Relaxed structures from a DFT study of interstitial H in amorphous In-Ga-Zn oxide (In:Ga:Zn = 10:1:1)

They can include metastable forms and reference structures, such as a clean host or a free molecule. Learned potentials proposed many of the starting structures, and made any amorphous part.

A periodic cell (Ga6HIn60O105Zn6, charge +1), relaxed in r2SCAN:
178
Lattice="13.3499 0 0 0 13.3499 0 0 0 13.3499" pbc="T T T"
O 3.615 3.497 0.131
O 7.407 3.629 0.121
H 8.885 11.337 0.089
O 11.883 11.307 0.162
O 9.489 5.987 0.377
In 7.684 1.506 0.603
Zn 0.704 0.594 0.741
O 0.407 4.077 0.681
O 6.402 9.852 0.743
In 10.761 12.971 0.774
In 4.066 1.461 0.918
In 2.242 5.014 0.959
O 0.757 9.147 0.971
O 4.044 12.6 1.064
In 12.233 2.769 1.206
O 1.479 12.239 1.29
O 5.643 5.407 1.448
In 12.752 7.49 1.393
Zn 0.059 10.96 1.359
O 9.436 11.377 1.493
O 4.334 8.024 1.712
In 10.351 9.613 1.661
In 5.798 11.685 1.65
O 7.266 13.184 1.854
Ga 9.556 6.372 2.14
O 5.46 2.406 2.211
O 1.242 6.712 2.167
In 2.405 8.624 2.175
O 8.954 8.157 2.28
O 13.271 1.351 2.448
In 6.964 4.178 2.389
In 6.963 8.879 2.519
O 10.196 0.442 2.648
O 8.008 2.359 2.628
O 10.924 3.448 2.612
O 11.376 6.308 2.596
O 2.88 1.521 2.699
O 3.152 4.899 2.887
O 11.915 8.946 2.884
O 12.394 11.799 2.897
In 2.887 12.506 3.023
In 4.727 6.384 3.09
In 8.715 12.182 3.233
O 8.527 5.373 3.272
O 2.83 10.323 3.381
O 6.941 10.777 3.366
In 6.432 1.013 3.522
O 4.995 12.686 3.535
In 4.079 3.129 3.662
O 0.557 3.962 3.7
In 11.997 0.269 3.772
O 6.356 7.431 3.802
In 9.665 2.378 3.871
In 1.277 2.022 4.006
In 11.987 4.65 3.969
O 5.634 4.578 4.139
In 1.622 5.809 4.12
O 3.047 7.617 4.095
Zn 11.608 7.476 4.255
In 11.885 10.499 4.405
O 9.853 10.865 4.452
O 7.675 13.118 4.812
In 8.035 6.713 4.903
Ga 3.344 9.275 4.865
O 2.228 13.3 4.91
O 12.998 6.244 4.997
O 5.348 1.913 5.068
O 10.569 0.938 5.207
In 5.959 11.712 5.163
O 13.178 1.213 5.319
O 2.808 2.672 5.344
O 10.876 3.66 5.429
O 10.114 6.715 5.429
O 8.184 2.664 5.481
O 7.945 8.662 5.641
O 4.841 9.972 5.682
O 11.945 8.808 5.751
In 6.317 3.582 5.876
O 13.115 11.3 5.851
Zn 3.856 0.927 5.98
O 2.129 5.455 6.098
O 2.333 9.7 6.345
In 9.048 10.379 6.31
In 8.941 0.486 6.425
O 7.425 5.354 6.436
In 0.784 12.985 6.417
O 4.658 12.617 6.568
In 9.262 3.984 6.717
In 11.83 2.104 6.763
Ga 10.764 7.73 6.81
In 6.288 8.886 6.845
In 0.334 9.481 6.774
O 7.064 10.915 6.934
In 0.262 5.729 7.019
O 4.681 7.547 7.037
In 2.911 3.79 7.092
O 9.92 12.059 7.282
O 4.987 4.198 7.434
In 3.576 11.053 7.418
O 13.058 3.698 7.507
O 9.892 2.09 7.689
O 0.97 7.65 7.722
O 9.905 9.048 7.709
O 7.473 0.439 7.827
O 12.694 0.41 7.92
O 3.752 1.849 7.94
In 5.864 6.059 7.943
O 11.863 6.765 7.948
O 1.92 12.309 8.101
In 2.967 7.792 8.39
O 9.39 4.96 8.467
O 7.119 8.018 8.628
O 12.941 10.036 8.618
In 6.671 12.13 8.677
O 2.058 4.715 8.755
In 11.313 12.029 8.815
O 7.216 2.997 8.868
O 2.877 9.789 9.139
In 5.185 2.883 9.231
O 4.665 11.834 9.182
In 3.223 0.206 9.26
In 8.562 1.437 9.358
In 0.427 3.596 9.498
In 8.975 9.166 9.538
In 10.807 5.858 9.58
O 4.309 6.713 9.581
In 13.029 8.014 9.565
Ga 13.322 0.704 9.705
Ga 8.205 4.369 9.784
O 6.697 5.388 9.757
O 1.63 1.528 9.891
O 7.68 10.795 9.944
In 1.069 10.968 9.869
O 10.163 0.207 10.139
O 10.421 10.695 10.229
O 12.391 2.173 10.28
O 12.589 5.217 10.259
O 1.553 7.298 10.335
O 12.884 12.378 10.273
O 10.931 7.854 10.392
O 7.293 0.098 10.527
In 6.397 7.305 10.53
O 4.494 1.195 10.606
In 2.869 5.579 10.645
O 9.085 2.967 10.852
O 4.323 3.913 10.891
In 4.033 10.512 10.887
Zn 8.954 12.192 10.864
O 9.259 5.609 11.054
O 2.503 12 11.077
O 0.11 9.501 11.198
O 5.441 9.012 11.31
O 1.451 4.073 11.374
O 8.161 8.397 11.37
Ga 5.77 0.157 11.55
In 10.865 1.699 11.603
In 2.811 2.48 11.619
In 11.587 10.163 11.837
In 7.005 10.218 12.028
O 5.461 11.75 12.019
In 9.757 7.373 12.195
In 12.98 4.85 12.262
O 5.804 6.447 12.312
In 1.389 8.157 12.303
O 3.066 9.389 12.531
O 8.829 11.12 12.468
In 9.231 4.213 12.652
O 11.238 3.588 12.768
O 2.839 6.412 12.781
O 13.117 6.832 12.825
In 5.412 4.508 12.892
O 9.46 0.915 13.039
O 2.332 1.013 13.016
O 5.831 1.248 13.015
In 4.533 7.922 13.02
Zn 2.671 12.3 13.005
O 12.236 0.989 13.306
O 10.993 8.649 13.292

A periodic cell (Ga6HIn60O105Zn6, charge +1), relaxed in HSE06:
178
Lattice="13.3499 0 0 0 13.3499 0 0 0 13.3499" pbc="T T T"
O 3.626 3.486 0.12
O 7.419 3.622 0.101
H 8.841 11.356 0.121
O 11.868 11.307 0.183
O 9.5 6.006 0.36
In 7.684 1.51 0.609
O 0.411 4.072 0.683
Zn 0.714 0.595 0.753
O 6.424 9.906 0.792
In 10.747 12.979 0.778
In 4.075 1.459 0.921
In 2.247 4.994 0.958
O 0.762 9.133 1.001
O 4.059 12.603 1.079
In 12.241 2.765 1.209
O 1.49 12.238 1.294
O 5.661 5.387 1.427
In 12.784 7.472 1.443
Zn 0.063 10.965 1.382
O 9.449 11.379 1.518
O 4.277 7.974 1.643
In 10.397 9.635 1.613
In 5.813 11.712 1.692
O 7.28 13.201 1.878
Ga 9.566 6.397 2.123
O 5.47 2.4 2.211
O 1.253 6.699 2.196
In 2.407 8.613 2.192
O 8.997 8.19 2.251
In 6.977 4.186 2.385
O 13.281 1.357 2.455
In 7.04 8.926 2.533
O 8.017 2.379 2.628
O 10.957 3.423 2.638
O 11.38 6.302 2.603
O 10.205 0.438 2.652
O 2.894 1.533 2.698
O 3.169 4.902 2.87
O 11.908 8.949 2.883
O 12.407 11.8 2.94
In 4.748 6.397 3.04
In 2.898 12.5 3.022
O 8.522 5.412 3.249
In 8.734 12.189 3.254
O 2.861 10.315 3.375
O 6.969 10.8 3.4
In 6.442 1.022 3.527
O 5.007 12.688 3.545
In 4.089 3.134 3.646
O 0.576 3.945 3.722
O 6.386 7.441 3.732
In 11.999 0.283 3.764
In 9.664 2.386 3.877
In 1.293 2.003 4.015
In 12.011 4.633 3.972
O 5.638 4.59 4.111
In 1.645 5.786 4.122
O 3.083 7.616 4.089
Zn 11.601 7.465 4.266
In 11.881 10.494 4.422
O 9.866 10.901 4.504
O 7.684 13.137 4.819
In 8.029 6.728 4.898
Ga 3.374 9.274 4.861
O 2.202 13.303 4.884
O 13.006 6.225 4.989
O 5.365 1.939 5.055
O 10.561 0.952 5.199
In 5.971 11.718 5.173
O 13.172 1.206 5.318
O 2.828 2.673 5.337
O 10.878 3.672 5.432
O 10.099 6.752 5.441
O 8.184 2.707 5.476
O 7.927 8.67 5.642
O 4.86 9.974 5.691
In 6.318 3.618 5.844
O 11.962 8.802 5.758
O 13.146 11.266 5.849
Zn 3.873 0.939 5.967
O 2.122 5.423 6.092
O 2.354 9.695 6.335
In 9.041 10.381 6.327
In 8.95 0.483 6.433
O 7.415 5.376 6.426
In 0.769 12.969 6.403
O 4.641 12.612 6.537
In 9.271 3.984 6.716
In 11.827 2.108 6.754
Ga 10.772 7.746 6.824
In 0.363 9.453 6.763
In 6.296 8.899 6.864
O 7.069 10.927 6.945
In 0.264 5.714 7.005
In 2.925 3.78 7.088
O 4.704 7.553 7.053
O 9.919 12.067 7.294
O 4.997 4.19 7.424
In 3.57 11.063 7.404
O 13.021 3.708 7.521
O 9.886 2.084 7.68
O 1.001 7.615 7.695
O 9.882 9.047 7.717
O 7.498 0.43 7.844
O 12.689 0.423 7.91
O 3.757 1.844 7.946
In 5.848 6.054 7.941
O 11.872 6.764 7.949
O 1.923 12.318 8.082
In 2.974 7.797 8.372
O 9.397 4.937 8.466
O 13.007 9.966 8.616
O 2.043 4.655 8.75
O 7.109 8.074 8.651
In 6.673 12.135 8.691
O 7.189 2.995 8.943
In 11.245 12.109 8.861
O 2.892 9.782 9.122
In 5.163 2.869 9.232
O 4.663 11.837 9.155
In 3.223 0.2 9.252
In 8.55 1.451 9.37
In 0.394 3.585 9.503
In 13.022 8.015 9.548
In 8.956 9.196 9.547
In 10.804 5.853 9.57
O 4.266 6.698 9.569
Ga 13.335 0.691 9.688
O 6.722 5.438 9.723
Ga 8.204 4.38 9.788
O 1.637 1.503 9.893
In 1.068 10.948 9.862
O 7.673 10.814 9.965
O 10.138 0.221 10.163
O 10.417 10.708 10.248
O 12.88 12.361 10.229
O 12.401 2.137 10.298
O 12.538 5.156 10.29
O 1.49 7.261 10.342
O 10.934 7.829 10.372
O 7.274 0.112 10.527
In 6.4 7.322 10.528
O 4.479 1.184 10.608
In 2.835 5.557 10.619
O 9.107 2.975 10.852
O 4.303 3.9 10.875
In 4.024 10.496 10.867
Zn 8.911 12.216 10.9
O 9.254 5.609 11.048
O 2.495 11.97 11.068
O 0.101 9.507 11.204
O 5.435 9.005 11.33
O 1.432 4.051 11.366
O 8.158 8.406 11.37
Ga 5.754 0.151 11.55
In 10.864 1.718 11.617
In 2.803 2.474 11.613
In 11.604 10.188 11.834
O 5.432 11.74 11.983
In 6.973 10.216 12.058
In 9.76 7.38 12.169
In 12.982 4.852 12.276
O 5.749 6.419 12.267
In 1.342 8.134 12.295
O 3.031 9.332 12.461
O 8.753 11.164 12.505
In 9.238 4.229 12.647
O 11.234 3.589 12.789
O 2.788 6.368 12.758
In 5.412 4.494 12.887
O 13.093 6.823 12.873
O 9.458 0.92 13.047
O 2.347 1.015 13.017
O 5.84 1.22 13.027
In 4.457 7.863 12.964
Zn 2.684 12.311 13.002
O 10.963 8.688 13.232
O 12.227 0.99 13.326

A periodic cell (Ga6In60O105Zn6), relaxed in r2SCAN:
177
Lattice="13.3499 0 0 0 13.3499 0 0 0 13.3499" pbc="T T T"
O 3.615 3.501 0.131
O 7.338 3.62 0.094
O 11.014 8.418 0.059
In 10.359 12.81 0.304
O 9.443 5.807 0.436
O 11.601 11.045 0.375
Zn 0.597 0.497 0.594
In 7.584 1.478 0.609
O 0.382 4.056 0.697
O 6.219 9.746 0.724
In 4.017 1.458 0.917
In 12.187 2.661 1.038
In 2.236 5.013 0.965
O 0.746 9.143 0.981
O 3.979 12.579 1.069
O 1.402 12.185 1.191
O 5.675 5.424 1.447
In 12.756 7.458 1.382
Zn 13.315 10.938 1.456
O 4.179 7.936 1.707
In 10.398 9.515 1.73
O 8.681 10.482 1.717
In 5.681 11.62 1.724
O 7.182 13.116 1.833
O 5.432 2.39 2.22
Ga 9.626 6.138 2.202
O 1.217 6.685 2.205
In 2.336 8.607 2.239
O 13.217 1.301 2.315
O 10.173 13.157 2.314
In 6.921 4.128 2.366
O 10.991 3.354 2.548
In 7.272 8.983 2.488
O 7.985 2.292 2.614
O 11.455 6.202 2.606
O 9.122 7.878 2.574
O 2.853 1.518 2.692
O 3.187 4.926 2.88
O 11.974 8.911 2.951
In 2.798 12.498 2.986
In 4.774 6.43 3.073
O 12.75 11.753 3.181
In 8.607 12.009 3.15
O 8.62 5.097 3.365
O 2.855 10.338 3.363
In 11.835 0.236 3.53
In 6.405 0.979 3.528
O 6.683 10.737 3.456
O 6.474 7.457 3.649
O 4.896 12.74 3.566
In 4.045 3.133 3.668
O 0.681 3.904 3.717
In 9.553 2.719 3.887
In 12.125 4.564 3.872
In 1.226 1.911 3.977
O 5.618 4.607 4.125
In 1.678 5.807 4.138
O 3.042 7.646 4.153
Zn 11.598 7.41 4.275
In 11.883 10.486 4.51
O 9.852 10.867 4.487
O 10.37 1.003 4.838
In 8.074 6.767 4.825
O 7.64 13.049 4.769
Ga 3.313 9.322 4.885
O 2.112 13.294 4.854
O 13.024 6.196 4.976
O 5.36 1.961 5.069
O 13.017 1.157 5.197
In 5.88 11.738 5.194
O 2.776 2.631 5.353
O 10.918 3.735 5.392
O 8.167 2.781 5.514
O 10.101 6.684 5.506
O 7.947 8.687 5.679
O 11.959 8.744 5.779
O 4.774 9.993 5.8
In 6.305 3.659 5.878
Zn 3.846 0.976 5.965
O 2.153 5.463 6.117
O 12.866 11.292 6.169
In 8.97 0.513 6.291
O 2.216 9.845 6.267
In 9.032 10.419 6.347
O 7.427 5.446 6.427
In 0.692 12.951 6.353
O 4.579 12.667 6.563
In 11.876 2.171 6.695
In 9.296 4.122 6.688
Ga 10.741 7.749 6.86
In 6.302 8.918 6.898
In 0.301 9.452 6.86
In 0.259 5.766 6.992
O 7.042 10.947 6.965
In 2.922 3.795 7.089
O 4.72 7.565 7.103
O 9.933 12.107 7.286
O 4.994 4.248 7.45
In 3.535 11.071 7.423
O 13.128 3.735 7.477
O 9.935 2.13 7.555
O 7.521 0.462 7.723
O 1.017 7.633 7.748
O 12.72 0.501 7.844
O 9.928 9.105 7.759
O 3.783 1.89 7.933
In 5.907 6.082 7.991
O 11.867 6.797 7.988
O 1.891 12.34 8.086
O 9.435 5.018 8.477
In 3.001 7.781 8.471
O 7.188 8.111 8.704
O 12.96 9.947 8.739
In 6.705 12.196 8.683
O 7.225 3.071 8.81
O 2.163 4.733 8.794
In 11.358 11.966 8.788
O 2.919 9.807 9.129
In 3.224 0.232 9.211
In 8.587 1.487 9.231
In 5.202 2.905 9.229
O 4.692 11.882 9.162
In 0.498 3.645 9.478
Ga 0.003 0.749 9.604
In 10.841 5.88 9.64
O 4.385 6.754 9.649
In 9.003 9.216 9.611
In 13.093 7.94 9.654
Ga 8.23 4.407 9.769
O 6.767 5.48 9.805
O 1.655 1.563 9.857
In 1.088 10.959 9.913
O 7.754 10.888 9.986
O 10.187 0.259 10.051
O 12.425 2.233 10.171
O 12.693 5.331 10.233
O 12.92 12.423 10.18
O 10.488 10.699 10.332
O 7.245 0.223 10.412
O 1.66 7.338 10.351
O 10.981 7.862 10.52
O 4.469 1.232 10.583
In 6.413 7.414 10.574
O 9.128 2.985 10.732
In 2.938 5.596 10.708
Zn 9.006 12.253 10.788
O 4.389 3.945 10.916
In 4.137 10.572 10.867
O 9.303 5.563 11.102
O 2.54 12.005 11.053
O 5.624 9.189 11.333
O 0.177 9.494 11.298
O 1.482 4.065 11.371
Ga 5.777 0.216 11.514
In 10.902 1.738 11.473
O 8.268 8.536 11.52
In 2.844 2.479 11.618
In 11.592 9.915 11.914
O 5.523 11.825 12.031
In 7.197 10.437 12.2
In 13.044 4.871 12.254
In 9.691 7.256 12.295
O 5.843 6.579 12.368
In 1.529 8.154 12.36
O 3.161 9.453 12.509
O 11.305 3.605 12.649
O 8.823 11.767 12.616
In 9.222 4.035 12.657
O 2.862 6.374 12.785
O 13.227 6.836 12.818
In 5.393 4.61 12.884
O 2.293 1.003 12.991
O 5.759 1.269 13.001
Zn 2.653 12.263 12.98
O 12.116 0.825 13.137
O 9.453 1.373 13.079
In 4.768 8.203 13.131

A periodic cell (Ga6In60O105Zn6), relaxed in HSE06:
177
Lattice="13.3499 0 0 0 13.3499 0 0 0 13.3499" pbc="T T T"
O 11.012 8.447 0.019
O 3.626 3.496 0.125
O 7.353 3.625 0.079
In 10.344 12.793 0.324
O 9.457 5.842 0.406
O 11.607 11.059 0.357
Zn 0.603 0.506 0.616
In 7.592 1.493 0.615
O 0.386 4.036 0.69
O 6.234 9.766 0.735
In 4.026 1.459 0.925
In 2.231 4.997 0.963
O 0.759 9.128 1.005
In 12.186 2.663 1.056
O 3.994 12.574 1.086
O 1.409 12.191 1.205
O 5.684 5.415 1.437
In 12.768 7.454 1.403
Zn 13.323 10.936 1.457
O 4.157 7.914 1.677
In 10.407 9.517 1.691
In 5.707 11.642 1.737
O 8.716 10.51 1.774
O 7.194 13.135 1.851
O 5.437 2.389 2.226
Ga 9.62 6.164 2.178
O 1.216 6.68 2.228
O 13.215 1.307 2.331
In 2.341 8.591 2.257
O 10.17 13.179 2.32
In 6.925 4.136 2.366
O 9.127 7.906 2.515
In 7.296 9.01 2.497
O 7.986 2.313 2.616
O 10.997 3.337 2.571
O 11.449 6.195 2.601
O 2.861 1.537 2.692
O 3.187 4.923 2.868
O 11.951 8.907 2.942
In 4.784 6.435 3.046
In 2.813 12.484 2.993
O 12.684 11.743 3.161
In 8.627 12.032 3.181
O 8.602 5.141 3.335
O 2.856 10.321 3.376
In 11.836 0.239 3.531
In 6.407 0.984 3.529
O 6.686 10.752 3.456
O 6.49 7.46 3.613
O 4.905 12.746 3.573
In 4.046 3.134 3.659
O 0.671 3.889 3.735
In 9.556 2.696 3.893
In 12.121 4.559 3.874
In 1.232 1.901 3.984
O 5.609 4.617 4.105
In 1.68 5.783 4.133
O 3.07 7.634 4.149
Zn 11.593 7.404 4.274
In 11.872 10.475 4.511
O 9.856 10.901 4.54
O 10.355 0.987 4.833
In 8.061 6.775 4.829
O 7.638 13.065 4.779
O 2.068 13.285 4.815
Ga 3.334 9.307 4.892
O 13.022 6.181 4.971
O 5.38 1.987 5.058
O 13.007 1.161 5.203
In 5.886 11.736 5.191
O 2.794 2.622 5.356
O 10.915 3.731 5.391
O 8.168 2.824 5.505
O 10.087 6.716 5.499
O 7.926 8.69 5.68
In 6.307 3.692 5.848
O 11.972 8.742 5.783
O 4.789 9.996 5.803
Zn 3.892 0.997 5.981
O 2.137 5.426 6.104
O 12.94 11.255 6.109
In 8.989 0.487 6.306
O 2.252 9.802 6.293
In 0.682 12.947 6.346
O 7.414 5.462 6.423
In 9.027 10.409 6.364
O 4.573 12.658 6.539
In 11.882 2.179 6.7
In 9.303 4.113 6.684
In 0.326 9.432 6.848
Ga 10.753 7.753 6.86
In 6.303 8.928 6.909
In 0.258 5.755 6.978
O 7.049 10.956 6.968
In 2.932 3.788 7.085
O 4.728 7.578 7.12
O 9.945 12.1 7.297
O 5.001 4.239 7.436
In 3.531 11.081 7.416
O 9.936 2.114 7.544
O 13.097 3.747 7.497
O 7.553 0.456 7.744
O 1.037 7.601 7.729
O 12.728 0.516 7.839
O 9.902 9.083 7.76
O 3.8 1.888 7.946
In 5.877 6.077 7.98
O 11.875 6.789 7.982
O 1.905 12.357 8.069
O 9.448 4.991 8.469
In 2.996 7.798 8.47
O 7.166 8.17 8.722
O 13.035 9.896 8.734
In 6.701 12.204 8.681
O 2.161 4.67 8.797
O 7.203 3.07 8.873
In 11.277 12.054 8.862
O 2.941 9.812 9.128
O 4.691 11.897 9.148
In 3.228 0.234 9.211
In 8.581 1.507 9.244
In 5.184 2.91 9.239
In 0.477 3.63 9.486
Ga 0.019 0.738 9.597
In 10.848 5.873 9.623
O 4.351 6.739 9.635
In 13.092 7.949 9.643
In 8.975 9.247 9.602
Ga 8.229 4.424 9.764
O 6.786 5.526 9.764
O 1.663 1.543 9.864
In 1.088 10.944 9.917
O 7.751 10.917 9.983
O 10.164 0.268 10.079
O 12.433 2.198 10.197
O 12.919 12.409 10.151
O 12.653 5.261 10.26
O 1.625 7.318 10.348
O 10.489 10.687 10.329
O 7.239 0.235 10.419
O 11.017 7.83 10.506
O 4.461 1.234 10.592
In 6.392 7.425 10.562
O 9.145 2.999 10.735
In 2.914 5.582 10.696
Zn 8.939 12.301 10.836
O 4.383 3.947 10.915
In 4.135 10.571 10.86
O 9.3 5.578 11.079
O 2.533 11.98 11.057
O 5.629 9.199 11.338
O 0.178 9.498 11.312
O 1.471 4.045 11.367
Ga 5.769 0.221 11.519
In 10.903 1.749 11.503
O 8.271 8.535 11.496
In 2.84 2.48 11.624
In 11.603 9.936 11.905
O 5.519 11.824 12.005
In 7.188 10.434 12.195
In 13.043 4.863 12.266
O 5.794 6.586 12.342
In 9.712 7.276 12.257
In 1.517 8.127 12.356
O 3.16 9.404 12.469
In 9.218 4.081 12.636
O 8.827 11.712 12.632
O 11.283 3.603 12.681
O 2.809 6.33 12.77
In 5.38 4.621 12.885
O 13.219 6.818 12.851
O 2.31 1.008 12.999
O 5.771 1.248 13.021
O 9.425 1.292 13.043
Zn 2.658 12.28 12.988
In 4.778 8.227 13.13
O 12.108 0.844 13.164

A periodic cell (Ga6HIn60O105Zn6, charge +1), relaxed in r2SCAN:
178
Lattice="13.3499 0 0 0 13.3499 0 0 0 13.3499" pbc="T T T"
O 3.64 3.499 0.137
O 7.419 3.62 0.114
O 12.007 11.412 0.062
H 8.736 11.496 0.122
O 9.504 5.98 0.38
In 7.707 1.477 0.58
Zn 0.726 0.574 0.712
O 0.411 4.117 0.69
O 6.338 9.793 0.705
In 10.801 12.977 0.716
In 4.092 1.454 0.914
In 2.267 5.007 0.965
O 0.773 9.145 0.992
O 4.073 12.594 1.065
In 12.254 2.768 1.167
Zn 0.08 10.966 1.344
O 1.516 12.234 1.288
In 12.772 7.489 1.42
O 9.508 11.327 1.409
O 5.678 5.408 1.463
In 5.832 11.674 1.616
O 4.38 8.014 1.749
In 10.281 9.529 1.786
O 7.295 13.168 1.851
O 5.485 2.387 2.216
Ga 9.556 6.318 2.152
O 1.265 6.708 2.175
In 2.432 8.614 2.186
O 8.886 8.083 2.329
O 13.294 1.35 2.419
In 6.975 4.143 2.392
In 6.869 8.821 2.491
O 10.226 0.399 2.606
O 8.033 2.332 2.612
O 10.949 3.434 2.588
O 11.377 6.297 2.607
O 2.909 1.505 2.699
O 3.171 4.876 2.896
O 11.921 8.911 2.916
O 12.439 11.774 2.901
In 2.918 12.49 3.019
In 4.74 6.346 3.119
In 8.754 12.15 3.167
O 8.541 5.325 3.298
O 6.969 10.736 3.309
O 2.858 10.304 3.393
In 6.465 0.987 3.521
O 5.03 12.661 3.525
In 12.023 0.261 3.732
In 4.104 3.1 3.672
O 0.589 3.951 3.698
In 9.686 2.376 3.851
In 12.019 4.63 3.944
O 6.344 7.414 3.853
In 1.301 2.007 3.989
O 5.652 4.548 4.15
In 1.646 5.796 4.129
O 3.063 7.595 4.107
Zn 11.608 7.448 4.29
In 11.925 10.488 4.413
O 9.873 10.801 4.391
O 7.726 13.07 4.778
In 8.049 6.706 4.905
Ga 3.37 9.251 4.875
O 2.26 13.28 4.911
O 13.013 6.228 4.992
O 5.379 1.885 5.072
In 5.996 11.68 5.137
O 10.593 0.932 5.167
O 13.195 1.203 5.289
O 2.826 2.653 5.344
O 10.903 3.657 5.412
O 8.211 2.662 5.465
O 10.12 6.705 5.47
O 7.979 8.646 5.668
O 4.871 9.951 5.679
O 11.955 8.801 5.771
In 6.34 3.556 5.891
O 13.156 11.276 5.856
Zn 3.883 0.903 5.984
O 2.138 5.445 6.111
In 9.075 10.376 6.287
In 8.974 0.48 6.391
O 7.436 5.343 6.443
O 2.357 9.664 6.359
In 0.795 12.984 6.403
O 4.706 12.595 6.553
In 11.856 2.107 6.743
In 9.29 3.995 6.699
Ga 10.761 7.746 6.841
In 0.349 9.466 6.797
In 6.321 8.883 6.866
O 7.096 10.912 6.923
In 0.26 5.727 7.012
O 4.716 7.543 7.047
In 2.914 3.769 7.093
O 9.964 12.049 7.256
O 4.991 4.179 7.434
In 3.586 11.054 7.4
O 13.085 3.701 7.502
O 9.914 2.091 7.662
O 0.985 7.63 7.739
O 9.929 9.086 7.739
O 7.501 0.442 7.777
O 12.711 0.425 7.888
O 3.763 1.821 7.937
In 5.865 6.036 7.948
O 11.868 6.773 7.964
O 1.925 12.3 8.086
In 2.988 7.785 8.388
O 9.421 4.955 8.464
O 12.924 10.007 8.636
In 6.655 12.157 8.642
O 7.163 8.048 8.662
O 7.216 3.013 8.835
O 2.103 4.691 8.774
In 11.276 12.019 8.854
O 2.865 9.781 9.129
In 5.188 2.863 9.233
O 4.656 11.83 9.159
In 3.209 0.196 9.275
In 8.561 1.451 9.318
In 0.447 3.611 9.502
In 10.812 5.872 9.598
O 4.334 6.709 9.578
In 13.059 7.979 9.587
In 8.967 9.198 9.557
Ga 13.322 0.716 9.666
Ga 8.216 4.375 9.765
O 6.72 5.405 9.758
In 1.058 10.971 9.847
O 1.626 1.535 9.889
O 7.679 10.836 9.941
O 10.145 0.219 10.129
O 12.385 2.191 10.225
O 12.623 5.262 10.25
O 12.874 12.389 10.235
O 7.231 0.143 10.443
O 1.59 7.288 10.355
O 10.954 7.87 10.427
O 10.376 10.728 10.364
In 6.419 7.317 10.538
O 4.473 1.208 10.613
In 2.902 5.578 10.656
O 9.09 2.982 10.825
O 4.354 3.92 10.9
In 4.002 10.503 10.861
Zn 8.921 12.233 10.88
O 9.257 5.636 11.057
O 2.479 12.004 11.058
O 0.159 9.486 11.197
O 5.429 9.016 11.276
O 1.465 4.081 11.387
O 8.183 8.476 11.428
Ga 5.761 0.152 11.537
In 10.887 1.733 11.571
In 2.828 2.485 11.622
In 11.661 10.126 11.867
In 6.951 10.262 12.004
O 5.359 11.762 11.983
In 9.766 7.389 12.216
In 13 4.887 12.262
O 5.835 6.471 12.328
In 1.427 8.15 12.324
In 9.239 4.21 12.641
O 3.088 9.401 12.562
O 8.279 11.718 12.614
O 11.263 3.624 12.733
O 2.871 6.423 12.804
O 13.106 6.872 12.831
In 5.436 4.524 12.898
O 2.365 1.008 13.01
O 5.852 1.231 13.009
In 4.583 7.963 13.046
Zn 2.713 12.29 12.994
O 9.535 1.024 13.063
O 12.283 1.018 13.261
O 10.952 8.701 13.341
